Relaxed structures: R-3m KLaTe2(10-14) on Fm-3m MgO(100)

2 cells of KLaTe2(10-14) on 10 of MgO(100), with [20-2-1] along [01-2]; the film is strained by −0.3% and −3.9% in the plane and +0.9% along its normal. The learned potential PET-MAD placed the film on the substrate, for up to three pairs of terminations. DFT then relaxed up to 6 Å on each side of the interface, with the rest of the substrate held and the rest of the film rigid, and the same atoms of each slab alone.

The interface (12 K, 12 La, 90 Mg, 90 O and 24 Te atoms), relaxed in r2SCAN+rVV10:
228
Lattice="2.9591 8.8772 0 -8.8772 2.9591 0 0 0 50.4" pbc="T T F"
O -4.441 1.479 6.641
O -1.482 1.479 6.641
O -7.4 4.438 6.641
O -4.441 4.438 6.641
O -1.482 4.438 6.641
O 1.477 4.438 6.641
O -4.441 7.397 6.641
O -1.482 7.397 6.641
O 1.477 7.397 6.641
O -4.441 10.357 6.641
Mg -5.921 2.959 6.656
Mg -2.962 2.959 6.656
Mg -0.003 2.959 6.656
Mg -5.921 5.918 6.656
Mg -2.962 5.918 6.656
Mg -0.003 5.918 6.656
Mg -5.921 8.877 6.656
Mg -2.962 8.877 6.656
Mg -0.003 8.877 6.656
Mg 2.956 8.877 6.656
Mg -4.441 1.479 8.745
Mg -1.482 1.479 8.745
Mg -7.4 4.439 8.745
Mg -4.441 4.439 8.745
Mg -1.482 4.439 8.745
Mg 1.477 4.439 8.745
Mg -4.441 7.397 8.745
Mg -1.482 7.397 8.745
Mg 1.477 7.397 8.745
Mg -4.441 10.357 8.745
O -5.921 2.959 8.764
O -2.962 2.959 8.764
O -0.003 2.958 8.764
O -5.921 5.918 8.764
O -2.962 5.918 8.764
O -0.003 5.918 8.764
O -5.921 8.877 8.764
O -2.962 8.877 8.764
O -0.003 8.877 8.764
O 2.956 8.877 8.764
Mg -5.92 2.959 10.839
Mg -2.961 2.959 10.839
Mg -0.002 2.959 10.839
Mg -5.92 5.918 10.839
Mg -2.961 5.918 10.839
Mg -0.002 5.918 10.839
Mg -5.92 8.877 10.839
Mg -2.961 8.877 10.839
Mg -0.002 8.877 10.839
Mg 2.957 8.877 10.839
O -1.481 1.479 10.857
O -7.399 4.438 10.857
O -4.44 4.438 10.857
O -1.481 4.438 10.857
O 1.478 4.438 10.857
O -4.44 7.397 10.857
O -1.481 7.397 10.857
O 1.478 7.397 10.857
O -4.44 10.356 10.857
O -1.481 10.356 10.857
O 0 0 12.939
Mg -4.439 1.48 12.939
Mg -1.48 1.48 12.939
O -5.918 2.959 12.939
O -2.959 2.959 12.939
O 0 2.959 12.939
Mg -7.398 4.439 12.939
Mg -4.439 4.439 12.939
Mg -1.48 4.439 12.939
Mg 1.48 4.439 12.939
O -5.918 5.918 12.939
O -2.959 5.918 12.939
O 0 5.918 12.939
Mg -4.439 7.398 12.939
Mg -1.479 7.398 12.939
Mg 1.48 7.398 12.939
O -5.918 8.877 12.939
O -2.959 8.877 12.939
O 0 8.877 12.939
Mg -4.439 10.357 12.939
Mg 0 0 15.032
O -4.439 1.48 15.032
O -1.48 1.48 15.032
Mg -5.918 2.959 15.032
Mg -2.959 2.959 15.032
Mg 0 2.959 15.032
O -7.398 4.439 15.032
O -4.439 4.439 15.032
O -1.48 4.439 15.032
O 1.48 4.439 15.032
Mg -5.918 5.918 15.032
Mg -2.959 5.918 15.032
Mg 0 5.918 15.032
O -4.439 7.398 15.032
O -1.479 7.398 15.032
O 1.48 7.398 15.032
Mg -5.918 8.877 15.032
Mg -2.959 8.877 15.032
Mg 0 8.877 15.032
O -4.439 10.357 15.032
O 0 0 17.124
Mg -4.439 1.479 17.124
Mg -1.48 1.48 17.124
O -5.918 2.959 17.124
O -2.959 2.959 17.124
O 0 2.959 17.124
Mg -7.398 4.439 17.124
Mg -4.439 4.439 17.124
Mg -1.48 4.439 17.124
Mg 1.48 4.439 17.124
O -5.918 5.918 17.124
O -2.959 5.918 17.124
O 0 5.918 17.124
Mg -4.439 7.398 17.124
Mg -1.479 7.398 17.124
Mg 1.48 7.398 17.124
O -5.918 8.877 17.124
O -2.959 8.877 17.124
O 0 8.877 17.124
Mg -4.439 10.357 17.124
O -4.434 1.478 19.223
O -1.481 1.474 19.226
Mg -8.875 2.964 19.219
Mg -5.915 2.961 19.228
Mg -2.959 2.962 19.229
Mg -0.001 2.96 19.224
O -7.401 4.436 19.224
O -4.438 4.439 19.225
O -1.477 4.443 19.227
O 1.481 4.444 19.225
Mg -5.918 5.915 19.227
Mg -2.961 5.915 19.229
Mg -0.003 5.913 19.22
O -4.443 7.398 19.222
O -1.472 7.394 19.224
O 1.479 7.397 19.211
Mg -5.916 8.873 19.219
Mg -2.958 8.876 19.218
Mg -0.003 8.881 19.22
O -4.445 10.358 19.222
Mg -4.437 1.492 21.323
Mg -1.483 1.468 21.337
O -5.921 2.968 21.321
O -2.965 2.958 21.33
O 0.001 2.964 21.289
Mg -7.389 4.437 21.325
Mg -1.489 4.437 21.333
Mg 1.482 4.449 21.336
O -5.909 5.922 21.324
O -2.955 5.909 21.327
Mg -4.441 7.386 21.319
Mg -1.465 7.394 21.33
Mg 1.48 7.4 21.254
O -5.947 8.895 21.349
O -2.96 8.872 21.27
O 2.938 8.851 21.348
Mg -4.45 10.361 21.324
Mg -4.438 4.434 21.353
O 0.022 5.943 21.358
O 0.024 8.855 21.352
Mg 0 2.955 23.326
Mg -2.962 8.876 23.278
O -1.45 1.469 23.4
O -1.479 4.414 23.427
O 1.46 4.447 23.427
O -7.392 4.473 23.392
Mg -5.922 5.929 23.439
Mg -2.943 5.924 23.45
O -4.407 7.394 23.406
O -1.476 7.424 23.41
O -4.447 10.319 23.385
O -1.525 10.356 23.392
Mg -2.955 2.938 23.471
Mg -8.818 2.995 23.495
Mg -5.94 2.951 23.468
O -4.437 4.442 23.542
Mg -0.047 5.889 23.493
Mg -5.882 8.827 23.493
Mg -0.039 8.937 23.512
O 1.48 7.393 24.004
La 1.511 7.477 26.463
Te -2.995 1.375 26.562
Te -7.42 2.871 26.561
K -4.421 4.476 26.626
K 0.019 3.006 26.747
Te -1.438 6.133 26.747
Te -5.808 7.61 26.739
La -2.911 9.011 26.864
Te 1.486 7.408 29.837
La -1.397 6.076 30.014
La -5.882 7.575 30.013
Te -2.943 8.914 29.966
K -2.88 1.641 30.051
K -7.357 3.135 30.052
Te 0.107 3.264 30.19
Te -4.33 4.759 30.175
Te -1.415 6.105 33.268
Te -5.853 7.584 33.268
La 0.115 3.289 33.422
La -4.324 4.768 33.422
K 1.593 7.729 33.422
K -2.846 9.208 33.422
Te -2.796 1.956 33.578
Te -7.235 3.435 33.578
Te 0.117 3.303 36.675
Te -4.321 4.782 36.675
La -2.792 1.966 36.83
La -7.231 3.445 36.83
K -1.314 6.406 36.829
K -5.753 7.886 36.829
Te 1.695 8.031 36.985
Te -2.744 9.51 36.985
Te -2.795 1.976 40.075
Te -7.233 3.455 40.075
K 0.211 3.585 40.245
K -4.228 5.065 40.245
La 1.701 8.051 40.233
La -2.737 9.531 40.233
Te -1.22 6.692 40.281
Te -5.658 8.171 40.281
La -1.255 6.585 43.407
La -5.694 8.065 43.407
Te 1.669 7.961 43.464
Te -2.77 9.44 43.464
K -2.698 2.253 43.635
K -7.136 3.732 43.635
Te 0.321 3.911 43.829
Te -4.118 5.39 43.829

The strained slab of R-3m KLaTe2(10-14) alone (12 K, 12 La and 24 Te atoms), relaxed in r2SCAN+rVV10:
48
Lattice="2.9591 8.8772 0 -8.8772 2.9591 0 0 0 30.72" pbc="T T F"
Te -2.996 1.354 6.661
Te -7.435 2.833 6.661
K 0.022 3.01 6.783
K -4.417 4.489 6.785
Te -1.389 6.173 7.006
Te -5.828 7.653 7.007
La 1.532 7.539 7.065
La -2.907 9.018 7.065
K -2.892 1.669 10.23
K -7.33 3.148 10.23
La -1.427 6.065 10.247
Te 1.496 7.434 10.197
La -5.866 7.545 10.247
Te -2.942 8.913 10.197
Te 0.108 3.269 10.398
Te -4.331 4.749 10.398
Te -1.419 6.089 13.497
Te -5.858 7.568 13.497
La 0.11 3.273 13.652
La -4.329 4.752 13.652
K 1.588 7.713 13.651
K -2.85 9.192 13.651
Te -2.801 1.939 13.807
Te -7.239 3.419 13.807
Te 0.113 3.287 16.904
Te -4.326 4.766 16.904
La -2.797 1.95 17.059
La -7.235 3.429 17.059
K -1.319 6.39 17.058
K -5.757 7.87 17.058
Te 1.69 8.014 17.215
Te -2.748 9.494 17.215
Te -2.799 1.96 20.304
Te -7.237 3.439 20.304
K 0.207 3.569 20.474
K -4.232 5.049 20.474
Te -1.224 6.676 20.51
La 1.697 8.035 20.462
Te -5.663 8.155 20.51
La -2.742 9.515 20.462
La -1.259 6.569 23.637
La -5.698 8.049 23.637
Te 1.664 7.945 23.693
Te -2.774 9.424 23.693
K -2.702 2.236 23.864
K -7.141 3.716 23.864
Te 0.317 3.895 24.058
Te -4.122 5.374 24.058
